Relaxed structures: amorphous Fe64B26Cr10

A learned potential made each cell by melting and quenching, and DFT then relaxed it at 0 K.

A cell of the glass, with its volume free (26 B, 10 Cr and 64 Fe atoms), relaxed in r2SCAN:
100
Lattice="10.0945 0 0 0 10.0945 0 0 0 10.0945" pbc="T T T"
Fe 9.343 3.824 0.01
B 4.713 5.349 0.024
Cr 5.332 1.683 0.145
B 8.243 5.647 0.083
Fe 4.103 7.426 0.148
Fe 1.683 7.846 0.206
B 2.273 3.159 0.37
B 7.524 0.992 0.479
B 9.121 1.809 0.489
Fe 6.617 4.375 0.537
Cr 0.897 0.342 0.712
Fe 7.243 9.048 0.786
Fe 0.107 6.1 0.917
Fe 2.763 5.527 1.04
B 0.977 4.22 1.087
Fe 4.351 3.646 1.218
B 5.742 7.835 1.647
Fe 2.998 1.666 1.719
Fe 7.553 2.574 1.878
Fe 7.625 6.664 1.892
Fe 9.73 8.316 1.931
Fe 4.902 9.72 1.88
B 2.653 9.827 1.903
B 6.676 0.649 1.991
Fe 0.347 2.495 2.02
Fe 8.908 0.487 2.134
B 2.296 3.563 2.062
Fe 5.069 5.931 2.077
B 1.462 6.934 2.184
Fe 8.928 4.474 2.27
Fe 3.189 8.001 2.333
Fe 5.268 2.07 2.996
Fe 1.197 5.03 2.966
Cr 7.387 8.877 3.209
Fe 6.631 4.575 3.252
Fe 1.057 0.224 3.362
B 7.38 1.067 3.524
Fe 3.686 4.011 3.496
Fe 3.415 0.165 3.748
Fe 9.088 6.397 3.791
Fe 5.152 7.811 3.815
B 0.06 3.7 3.931
Fe 3.114 6.198 3.918
Fe 1.84 2.559 4.089
Fe 1.095 7.481 4.134
Cr 9.186 1.877 4.168
Fe 5.714 0.125 4.388
B 5.037 5.539 4.354
B 3.114 8.217 4.515
Fe 9.431 8.945 4.642
B 5.275 3.787 4.709
Fe 6.763 2.448 4.947
Fe 8.601 4.353 5.118
Fe 7.257 7.497 5.167
Fe 1.207 4.883 5.323
B 2.399 1.034 5.361
Fe 4.235 2.126 5.481
B 0.162 3.067 5.617
Fe 7.811 0.274 5.657
Fe 1.836 9.234 5.709
Cr 6.542 5.048 5.934
Cr 4.082 9.68 5.937
Fe 0.336 1.023 6.054
Fe 3.849 4.636 6.12
Fe 4.728 6.974 6.107
Cr 2.289 6.89 6.202
Fe 9.325 6.388 6.329
B 5.928 1.012 6.352
B 0.395 8.112 6.357
Fe 8.372 2.502 6.717
Fe 2.066 2.781 6.751
Fe 6.056 8.956 6.892
B 2.381 0.63 7.101
Fe 8.71 8.74 7.218
B 2.088 4.882 7.272
Fe 5.835 2.917 7.434
Fe 10.06 4.26 7.384
B 9 0.633 7.518
Fe 7.078 6.943 7.516
Fe 4.407 0.969 7.896
Fe 3.299 8.6 7.946
Fe 5.384 5.298 8.12
Fe 6.971 0.572 8.194
Fe 7.798 4.718 8.166
Fe 0.85 6.881 8.188
B 5.068 7.405 8.211
Cr 0.908 9.445 8.205
Fe 3.222 6.179 8.462
Cr 0.178 2.06 8.61
Fe 3.761 3.657 8.782
B 7.341 8.628 8.831
Fe 2.434 1.655 9.017
B 9.57 5.577 8.992
Fe 7.616 2.567 9.217
Fe 1.423 4.613 9.205
Fe 5.399 9.192 9.356
Fe 9.001 7.592 9.532
Fe 8.963 10.046 9.539
Cr 6.427 6.799 9.884
Fe 3.23 9.817 10.048

A cell of the glass, with its volume free (26 B, 10 Cr and 64 Fe atoms), relaxed in r2SCAN:
100
Lattice="10.0486 0 0 0 10.0486 0 0 0 10.0486" pbc="T T T"
B 2.338 1.677 0.015
Fe 6.279 7.641 0.034
Fe 1.56 4.058 0.149
Fe 8.528 8.555 0.14
B 1.707 7.991 0.322
Fe 8.658 0.874 0.386
Fe 8.586 3.409 0.497
Cr 6.147 4.454 0.51
Fe 3.883 7.646 0.598
Fe 8.221 6.046 0.692
Cr 6.176 0.098 1.031
B 5.071 2.494 1.113
Fe 3.904 5.113 1.16
Fe 0.815 10.013 1.204
Fe 3.747 0.57 1.374
Fe 0.582 2.313 1.531
Fe 1.936 6.186 1.588
Cr 3.005 2.919 1.779
Fe 9.995 4.704 1.868
Fe 7.078 2.292 1.975
Fe 0.093 7.567 1.998
B 9.045 9.422 2.071
Fe 5.787 6.478 2.191
Cr 2.48 8.667 2.327
Fe 7.697 7.851 2.403
Fe 7.543 4.616 2.622
B 3.747 6.717 2.587
Fe 4.976 8.679 2.596
B 8.976 3.089 2.87
Cr 5.221 3.984 2.9
B 8.897 6.162 2.951
Fe 7.327 0.059 3.207
Fe 9.441 1.12 3.182
Fe 5.008 1.62 3.245
Fe 2.131 1.06 3.303
B 0.677 5.709 3.4
B 3.834 10.047 3.526
Fe 2.89 4.817 3.568
Fe 1.016 3.259 3.81
Fe 0.472 9.152 3.826
B 3.323 2.822 3.941
Fe 2.136 7.021 3.973
B 6.194 7.975 3.994
Fe 7.222 2.512 4.294
Fe 7.288 6.389 4.387
Fe 9.075 4.585 4.484
Fe 4.696 6.298 4.529
B 6.677 4.494 4.618
B 9.281 2.466 4.707
Fe 9.659 7.107 4.672
Fe 5.565 9.827 4.82
Fe 3.277 8.785 4.997
Fe 7.806 8.682 5.113
Fe 0.892 1.041 5.353
Fe 3.542 1.218 5.401
Fe 4.881 3.644 5.384
Fe 1.192 5.369 5.436
B 3.239 5.24 5.542
B 1.313 7.96 5.567
Fe 2.524 3.29 5.854
Fe 8.259 0.917 5.998
B 6.236 5.44 6.089
Fe 5.749 7.601 6.259
Fe 9.765 9.017 6.361
Fe 5.944 1.637 6.485
Fe 0.109 2.994 6.502
Fe 7.692 3.85 6.453
Cr 8.211 6.415 6.527
B 9.655 4.972 6.584
Fe 2.89 6.999 6.639
B 6.53 9.606 6.625
Fe 2.037 9.292 7.033
B 4.043 2.427 7.205
Fe 4.395 5.324 7.235
B 0.088 0.899 7.328
Fe 0.491 6.92 7.347
Fe 4.407 9.813 7.263
Fe 7.889 8.38 7.715
Fe 1.525 4.56 7.754
Cr 2.175 1.569 7.857
Fe 5.732 3.541 7.873
Fe 8.237 2.234 8.104
B 8.754 0.22 8.187
Fe 6.669 5.868 8.277
Fe 4.566 7.651 8.322
Fe 9.231 4.728 8.535
B 2.152 7.849 8.584
Cr 6.656 0.059 8.68
B 8.6 6.777 8.734
B 7.42 4.01 8.915
Cr 0.387 9.192 8.876
Cr 0.358 2.265 9.09
Fe 2.777 6.014 9.146
Fe 4.434 1.396 9.178
Fe 3.742 3.666 9.192
B 4.862 5.804 9.445
B 4.8 9.369 9.501
Fe 2.775 9.625 9.526
Fe 6.521 2.268 9.702
Fe 0.424 6.465 9.721

A cell of the glass, with its volume free (26 B, 10 Cr and 64 Fe atoms), relaxed in r2SCAN:
100
Lattice="10.0737 0 0 0 10.0737 0 0 0 10.0737" pbc="T T T"
B 4.212 4.934 0.057
Fe 6.3 5.371 0.142
Fe 4.731 0.217 0.234
B 7.317 2.07 0.185
B 6.893 0.44 0.621
Fe 3.396 2.015 0.861
Fe 0.393 0.844 1.046
Fe 8.069 6.75 0.962
B 4.208 8.39 0.952
Cr 2.99 6.573 1.186
Fe 7.473 3.789 1.388
Fe 0.499 7.79 1.357
Fe 2.407 9.628 1.415
Fe 8.42 9.137 1.548
Cr 2.558 4.033 1.572
Fe 0.254 3.228 1.781
Fe 5.492 7.038 1.805
Fe 5.845 1.885 1.925
Fe 8.293 1.427 2.045
Fe 5.954 9.351 2.002
Cr 9.516 5.323 2.143
Cr 4.887 4.603 2.153
B 4.031 0.718 2.382
Fe 1.969 1.607 2.747
B 7.171 7.818 2.661
Fe 3.835 8.657 3.01
Cr 6.931 5.65 3.238
Fe 0.121 9.863 3.166
B 10.038 1.921 3.3
B 6.284 3.47 3.258
Fe 1.443 6.06 3.271
Fe 4.105 2.633 3.464
Fe 8.458 3.36 3.608
Cr 9.014 7.35 3.63
B 3.211 4.597 3.712
Fe 4.151 6.446 3.824
Fe 1.318 3.611 3.949
Cr 7.646 9.704 3.937
Fe 5.326 0.374 3.997
Fe 1.752 8.316 4.14
Fe 5.804 8.051 4.369
Fe 3.061 0.545 4.469
B 8.92 1.255 4.48
Fe 6.718 2.165 4.858
Fe 9.662 5.045 4.854
Fe 5.066 4.386 4.962
B 0.539 6.94 5.092
Fe 0.958 1.386 5.176
B 4.539 1.932 5.35
Fe 9.824 9.026 5.43
Fe 2.476 5.853 5.46
Fe 6.696 6.213 5.541
Fe 3.731 8.588 5.747
Fe 9.211 2.746 5.924
Fe 2.931 3.384 5.9
B 4.588 6.517 5.89
Fe 7.534 8.433 5.94
B 1.843 9.603 5.926
B 0.862 3.92 6.052
Fe 5.734 0.387 6.325
Fe 7.319 4.192 6.259
Fe 9.087 6.583 6.445
Fe 8.265 0.617 6.51
Fe 3.099 1.132 6.854
B 7.153 2.229 6.976
Fe 5.13 2.771 7.134
Fe 1.119 7.779 7.082
Fe 5.74 7.724 7.195
Fe 0.49 0.329 7.344
Fe 3.321 7.064 7.543
Fe 5.082 5.112 7.626
Fe 1.555 5.297 7.612
B 2.428 9.306 7.607
Fe 1.117 2.744 7.718
Fe 9.36 4.427 7.763
Fe 8.803 8.496 7.826
B 6.945 9.455 7.751
B 9.13 2.019 7.915
Fe 4.475 9.489 8.097
Fe 7.412 6.12 8.232
Fe 6.319 1.146 8.614
B 4.267 1.589 8.713
Fe 7.221 3.558 8.655
Fe 3.129 3.433 8.755
Fe 9.702 6.617 9.024
Fe 2.375 0.824 9.139
B 0.347 1.337 9.125
B 2.997 5.612 9.155
Cr 8.523 0.407 9.31
B 1.653 6.778 9.31
Cr 4.863 7.017 9.41
Fe 0.623 9.12 9.367
Fe 2.828 8.437 9.496
Fe 6.672 8.644 9.648
Cr 9.276 2.91 9.832
B 8.555 4.961 9.841
Fe 5.29 3.077 9.886
Fe 0.919 4.788 9.915
B 8.84 8.282 9.862
B 1.365 2.595 9.996

A cell of the glass, with its volume free (26 B, 10 Cr and 64 Fe atoms), relaxed in r2SCAN:
100
Lattice="10.0515 0 0 0 10.0515 0 0 0 10.0515" pbc="T T T"
Fe 9.218 2.198 0.139
B 2.805 3.508 0.236
Fe 8.274 4.858 0.248
B 5.886 2.26 0.499
Fe 7.424 0.724 0.702
B 5.977 4.162 0.667
Fe 2.061 6.682 0.746
B 5.214 0.597 0.772
Fe 1.496 1.714 0.806
Fe 8.512 7.398 0.829
Fe 1.919 9.272 0.792
Fe 6.077 6.571 0.941
Fe 4.107 5.095 1.211
B 0.399 7.909 1.15
Fe 4.089 2.59 1.6
Fe 7.47 3.076 1.583
B 7.785 8.986 1.717
Fe 0.054 5.885 1.819
Fe 3.871 7.52 1.887
Fe 1.988 4.298 2.028
Fe 9.69 9.81 1.971
Fe 3.576 0.223 2.141
Fe 5.813 9.061 2.057
B 8.61 1.551 2.35
Fe 9.706 3.503 2.273
Fe 7.642 5.451 2.496
B 1.49 0.325 2.598
B 7.163 7.52 2.638
Fe 6.065 1.389 2.661
Fe 5.671 3.906 2.883
B 2.794 6.056 2.937
Fe 2.272 2.264 3.093
Fe 9.184 7.733 3.136
Fe 1.736 8.046 3.082
Fe 5.37 6.399 3.432
Fe 7.787 9.954 3.645
Cr 0.116 1.528 3.81
B 6.248 8.299 3.911
Fe 4.047 8.738 3.935
B 0.897 3.603 3.997
Fe 3.564 4.278 3.955
B 5.692 9.936 4.207
Fe 4.346 1.627 4.252
Cr 7.769 2.623 4.263
Fe 9.069 4.888 4.305
B 6.855 4.725 4.417
Cr 2.359 0.296 4.562
Cr 1.341 5.629 4.62
Fe 7.455 6.728 4.743
Fe 0.316 9.208 4.774
B 9.675 7.007 4.932
Fe 3.545 6.608 5
Fe 5.464 3.267 5.288
Fe 2.241 2.794 5.61
B 4.29 0.026 5.652
Fe 8.895 0.886 5.794
B 0.836 1.17 5.84
Fe 5.563 8.273 5.808
Fe 9.886 3.233 5.856
Cr 5.473 5.607 5.9
Fe 6.397 0.624 6.041
Cr 8.297 8.591 5.975
Fe 2.789 8.494 6.138
Cr 7.409 4.293 6.521
Fe 9.096 5.9 6.569
Fe 0.744 7.4 6.611
Fe 3.575 4.556 6.775
B 2.499 6.408 6.928
Fe 4.362 1.945 7.023
B 8.256 2.415 7.018
Cr 2.482 0.599 7.092
B 6.509 2.381 7.073
Fe 1.163 4.836 7.299
Fe 6.856 6.941 7.287
Fe 0.367 9.575 7.317
B 5.496 3.788 7.393
B 6.667 9.123 7.506
Fe 4.3 7.014 7.708
Fe 4.539 9.427 7.663
Cr 0.238 1.821 7.96
Fe 8.052 0.562 8.111
Fe 9.274 3.939 8.228
Fe 8.714 8.036 8.246
Fe 2.301 2.834 8.345
B 7.892 5.431 8.259
Fe 2.228 8.14 8.596
Fe 5.844 0.943 8.777
Cr 5.755 5.356 8.851
B 1.604 0.323 9.049
Fe 7.11 3.112 8.992
Fe 2.856 5.344 8.969
Fe 4.56 3.297 9.221
Fe 0.104 6.357 9.172
B 7.425 6.662 9.353
Fe 3.494 1.065 9.53
Fe 6.813 8.71 9.6
Fe 9.798 9.614 9.674
B 4.158 6.71 9.872
Fe 0.789 4.126 9.994
Fe 4.294 8.799 10.016
